Relaxed structures from a DFT study of B at the Σ5 (310)[001] symmetric tilt grain boundary in fcc Cu

They can include metastable forms and reference structures, such as a clean host or a free molecule. Learned potentials proposed many of the starting structures, and made any amorphous part.

A bicrystal and its third vector (BCu160), relaxed in r2SCAN:
161
Lattice="7.1513 5.6536 0 -7.1513 5.6536 0 0 0 23.2066" pbc="T T T"
Cu 0.897 0.902 -0.001
Cu -4.465 4.72 -0.001
Cu -0.89 4.726 -0.001
Cu 2.685 4.726 -0.001
Cu -2.683 6.562 -0.001
Cu 0.897 6.563 -0.001
Cu 4.477 6.562 -0.001
Cu -0.892 10.373 -0.001
Cu -2.674 3.141 1.143
Cu 0.897 3.138 1.143
Cu -2.682 8.795 1.143
Cu 0.897 8.796 1.142
Cu -0.889 1.412 1.556
Cu -4.468 7.065 1.556
Cu -0.892 7.068 1.55
Cu 2.687 7.068 1.55
Cu -6.254 5.364 2.095
Cu -2.679 5.365 2.089
Cu 0.897 5.366 2.089
Cu 4.474 5.365 2.089
Cu -4.466 3.703 2.69
Cu -0.889 3.705 2.693
Cu 2.683 3.704 2.693
Cu -0.891 9.356 2.691
Cu 0.897 1.963 3.281
Cu -2.68 7.615 3.275
Cu 0.897 7.617 3.271
Cu 4.474 7.615 3.275
Cu -4.468 5.937 3.815
Cu -0.893 5.94 3.806
Cu 2.688 5.94 3.806
Cu 6.262 5.937 3.815
Cu -2.681 4.243 4.368
Cu 0.897 4.249 4.371
Cu 4.475 4.243 4.368
Cu 0.897 9.895 4.377
Cu -0.89 8.196 4.949
Cu 2.684 8.196 4.949
Cu -0.891 2.545 4.951
Cu 2.685 2.545 4.951
Cu 0.897 0.841 5.523
Cu -2.68 6.495 5.514
Cu 0.897 6.503 5.501
Cu 4.474 6.495 5.514
Cu -4.467 4.8 6.071
Cu -0.896 4.813 6.057
Cu 2.691 4.813 6.057
Cu -0.89 10.454 6.071
Cu -2.683 3.104 6.626
Cu 0.897 3.116 6.627
Cu 0.897 8.749 6.644
Cu -2.675 8.758 6.626
Cu -0.898 1.398 7.206
Cu -4.459 7.052 7.206
Cu -0.896 7.063 7.212
Cu 2.69 7.063 7.212
Cu 0.897 5.393 7.735
Cu -6.254 5.344 7.776
Cu -2.68 5.364 7.776
Cu 4.474 5.364 7.776
Cu -4.454 3.68 8.32
Cu -0.911 3.69 8.285
Cu 2.705 3.69 8.285
Cu -0.903 9.334 8.32
Cu 0.897 1.918 8.835
Cu -2.696 7.608 8.902
Cu 0.897 7.599 8.917
Cu 4.49 7.608 8.902
Cu -4.452 5.915 9.488
Cu 6.246 5.915 9.488
Cu -0.903 5.951 9.496
Cu 2.697 5.951 9.496
Cu 0.897 4.258 9.883
Cu -2.638 4.239 10.079
Cu 4.431 4.239 10.079
Cu 0.897 9.889 10.052
Cu -0.849 2.487 10.44
Cu 2.642 2.487 10.44
Cu -0.918 8.175 10.454
Cu 2.712 8.175 10.454
Cu 0.897 0.891 11.602
B 0.897 3.054 11.603
Cu -4.458 4.75 11.602
Cu -0.75 4.724 11.602
Cu 2.543 4.724 11.602
Cu -2.626 6.531 11.602
Cu 4.42 6.532 11.602
Cu 0.897 6.71 11.602
Cu -0.9 10.403 11.602
Cu -0.849 2.487 12.765
Cu 2.643 2.487 12.765
Cu -0.918 8.175 12.75
Cu 2.711 8.175 12.75
Cu -2.638 4.239 13.126
Cu 4.431 4.239 13.126
Cu 0.897 9.889 13.153
Cu 0.897 4.258 13.322
Cu -4.452 5.915 13.717
Cu 6.245 5.915 13.717
Cu -0.903 5.951 13.709
Cu 2.697 5.951 13.709
Cu -2.696 7.607 14.303
Cu 0.897 7.599 14.288
Cu 4.49 7.608 14.303
Cu 0.897 1.917 14.37
Cu -4.455 3.68 14.885
Cu -0.911 3.69 14.92
Cu 2.705 3.69 14.92
Cu -0.903 9.334 14.885
Cu -6.254 5.344 15.429
Cu -2.68 5.364 15.429
Cu 4.473 5.364 15.429
Cu 0.897 5.393 15.47
Cu -0.898 1.398 15.999
Cu -4.459 7.051 15.999
Cu -0.896 7.063 15.993
Cu 2.69 7.063 15.993
Cu -2.683 3.104 16.579
Cu 0.897 3.115 16.577
Cu 0.897 8.749 16.561
Cu -2.675 8.758 16.579
Cu -4.467 4.8 17.134
Cu -0.896 4.813 17.148
Cu 2.69 4.813 17.148
Cu -0.89 10.454 17.134
Cu 0.897 0.841 17.682
Cu -2.68 6.495 17.691
Cu 0.897 6.503 17.704
Cu 4.474 6.495 17.691
Cu -0.891 2.545 18.253
Cu 2.685 2.545 18.253
Cu -0.89 8.196 18.256
Cu 2.684 8.196 18.256
Cu -2.681 4.243 18.837
Cu 0.897 4.249 18.834
Cu 4.475 4.243 18.837
Cu 0.897 9.895 18.827
Cu -4.468 5.937 19.39
Cu -0.893 5.94 19.399
Cu 2.687 5.94 19.399
Cu 6.262 5.937 19.39
Cu 0.897 1.963 19.923
Cu -2.68 7.615 19.93
Cu 0.897 7.617 19.934
Cu 4.474 7.615 19.93
Cu -4.466 3.703 20.514
Cu -0.889 3.704 20.512
Cu 2.683 3.704 20.512
Cu -0.891 9.356 20.514
Cu -6.254 5.364 21.109
Cu -2.679 5.365 21.115
Cu 0.897 5.366 21.115
Cu 4.474 5.365 21.115
Cu -0.889 1.412 21.648
Cu -4.468 7.065 21.648
Cu -0.892 7.068 21.654
Cu 2.687 7.068 21.654
Cu -2.675 3.141 22.062
Cu 0.897 3.138 22.062
Cu -2.682 8.795 22.062
Cu 0.897 8.797 22.063

A bicrystal and its third vector (BCu80), relaxed in r2SCAN:
81
Lattice="3.5757 5.6536 0.0001 -3.5757 5.6536 0.0002 -0.0003 0.0006 23.2509" pbc="T T T"
Cu -0.894 4.724 0
Cu 2.685 4.723 0.001
Cu -2.68 6.563 0.001
Cu 0.896 6.56 0.001
Cu 0.895 3.141 1.144
Cu 0.896 8.794 1.143
Cu -0.893 1.415 1.555
Cu -0.891 7.068 1.555
Cu -2.68 5.365 2.089
Cu 0.896 5.365 2.091
Cu -0.893 3.705 2.692
Cu -0.891 9.358 2.691
Cu 0.896 1.961 3.278
Cu 0.896 7.617 3.272
Cu -0.895 5.939 3.811
Cu 2.686 5.939 3.811
Cu -2.68 4.243 4.371
Cu 0.896 4.245 4.369
Cu -0.89 2.544 4.95
Cu -0.893 8.198 4.95
Cu -2.68 6.498 5.522
Cu 0.896 6.498 5.501
Cu -0.898 4.806 6.062
Cu 2.69 4.806 6.063
Cu 0.896 3.117 6.632
Cu 0.896 8.749 6.629
Cu -0.883 7.057 7.208
Cu 2.675 7.056 7.208
Cu 0.896 5.38 7.744
Cu -2.68 5.356 7.777
Cu -0.928 3.681 8.304
Cu -0.855 9.335 8.305
Cu 0.896 1.939 8.833
Cu 0.896 7.592 8.946
Cu -0.912 5.926 9.492
Cu 2.704 5.926 9.493
Cu 0.896 4.261 9.906
Cu 0.896 9.888 10.137
Cu -0.839 2.5 10.46
Cu -0.945 8.152 10.461
B 0.895 3.047 11.627
Cu -0.762 4.739 11.625
Cu 2.553 4.736 11.626
Cu -2.681 6.503 11.628
Cu 0.898 6.718 11.628
Cu -0.84 2.503 12.793
Cu -0.945 8.154 12.793
Cu 0.895 9.89 13.116
Cu 0.895 4.262 13.345
Cu -0.913 5.928 13.76
Cu 2.702 5.928 13.758
Cu 0.896 7.594 14.308
Cu 0.895 1.941 14.419
Cu -0.929 3.684 14.949
Cu -0.857 9.338 14.949
Cu -2.681 5.358 15.475
Cu 0.895 5.382 15.508
Cu -0.884 7.059 16.044
Cu 2.674 7.059 16.045
Cu 0.895 3.119 16.621
Cu 0.895 8.751 16.623
Cu -0.899 4.809 17.19
Cu 2.688 4.809 17.19
Cu -2.681 6.5 17.731
Cu 0.895 6.5 17.751
Cu -0.891 2.546 18.302
Cu -0.895 8.2 18.302
Cu -2.681 4.245 18.882
Cu 0.895 4.247 18.883
Cu -0.896 5.941 19.442
Cu 2.685 5.941 19.442
Cu 0.895 1.963 19.975
Cu 0.895 7.619 19.98
Cu -0.894 3.707 20.561
Cu -0.892 9.361 20.562
Cu -2.681 5.367 21.163
Cu 0.895 5.367 21.162
Cu -0.894 1.417 21.698
Cu -0.892 7.071 21.698
Cu 0.895 3.143 22.108
Cu 0.895 8.797 22.11

A bicrystal and its third vector (BCu40), relaxed in r2SCAN:
41
Lattice="3.5757 0 0 0 5.6536 0.0002 0 0.0009 23.4028" pbc="T T T"
Cu 0.895 0.9 -0.001
Cu 2.683 4.717 -0.001
Cu 0.895 3.134 1.144
Cu 2.683 1.408 1.562
Cu 0.895 5.362 2.099
Cu 2.683 3.701 2.699
Cu 0.895 1.962 3.286
Cu 2.683 0.284 3.825
Cu 0.895 4.243 4.387
Cu 2.683 2.546 4.972
Cu 0.895 0.849 5.529
Cu 2.683 4.811 6.082
Cu 0.895 3.111 6.659
Cu 2.683 1.41 7.238
Cu 0.895 5.376 7.782
Cu 2.683 3.686 8.332
Cu 0.895 1.946 8.927
Cu 2.683 0.273 9.52
Cu 0.895 4.275 10.032
Cu 2.683 2.496 10.523
Cu 0.895 0.905 11.706
B 0.895 3.029 11.701
Cu 2.683 4.711 11.7
Cu 2.683 2.498 12.879
Cu 0.895 4.276 13.369
Cu 2.683 0.274 13.88
Cu 0.895 1.947 14.475
Cu 2.683 3.688 15.07
Cu 0.895 5.378 15.619
Cu 2.683 1.412 16.164
Cu 0.895 3.113 16.743
Cu 2.683 4.813 17.319
Cu 0.895 0.851 17.873
Cu 2.683 2.547 18.43
Cu 0.895 4.245 19.015
Cu 2.683 0.286 19.577
Cu 0.895 1.964 20.115
Cu 2.683 3.702 20.702
Cu 0.895 5.364 21.303
Cu 2.683 1.41 21.839
Cu 0.895 3.136 22.257
